Relaxed surfaces of Hf6C4S4Ag (P2/m)

Miller indices refer to the conventional cell with roughly a = 5.9 Å, b = 3.4 Å, c = 12.2 Å, beta = 99.2°. A slab's termination, or an adsorbate's site, needn't be the most stable one. Unless it was free, the lattice is the bulk crystal's, which may come from another functional.

A (001) slab (2 Ag, 8 C, 12 Hf and 8 S atoms), relaxed in r2SCAN:
30
Lattice="6.7761 0 0 3.3855 5.8697 0 0 0 27.1487" pbc="T T F"
Ag 8.468 4.892 7.814
S 0.039 0.023 9.356
S 3.35 0.022 9.356
S 1.693 2.891 9.356
S 5.081 2.935 9.368
Hf 3.401 1.965 10.971
Hf 6.761 1.965 10.971
Hf 5.08 4.875 10.971
Hf 8.468 4.891 10.988
C 1.694 0.979 12.221
C 5.081 0.974 12.229
C 3.382 3.915 12.229
C 6.779 3.916 12.229
Hf 0 0 13.574
Hf 3.388 0 13.574
Hf 1.693 2.935 13.574
Hf 5.081 2.935 13.574
C 3.383 1.954 14.92
C 6.779 1.955 14.919
C 5.08 4.896 14.919
C 8.468 4.891 14.927
Hf 1.694 0.978 16.16
Hf 5.081 0.995 16.178
Hf 3.401 3.904 16.178
Hf 6.76 3.905 16.178
S 5.08 2.935 17.781
S 8.469 2.979 17.793
S 6.812 5.848 17.793
S 10.122 5.847 17.792
Ag 1.693 0.978 19.335

A (001) slab (1 Ag, 4 C, 6 Hf and 4 S atoms), relaxed in r2SCAN with the first 6 atoms held:
15
Lattice="3.3893 0 0 0 5.8675 0 0 0 25.289" pbc="T T F"
Hf 1.695 0.97 10.971
Hf 0 3.919 10.982
C 0 1.957 12.225
C 1.695 4.889 12.229
Hf 0 0 13.574
Hf 1.695 2.934 13.574
Ag 0 3.982 7.703
S 0 0.041 9.337
S 1.695 2.902 9.322
C 1.695 0.978 14.883
C 0 3.914 14.886
Hf 0 1.957 16.201
Hf 1.695 4.891 16.199
S 0 0.001 17.755
S 1.695 2.934 17.754
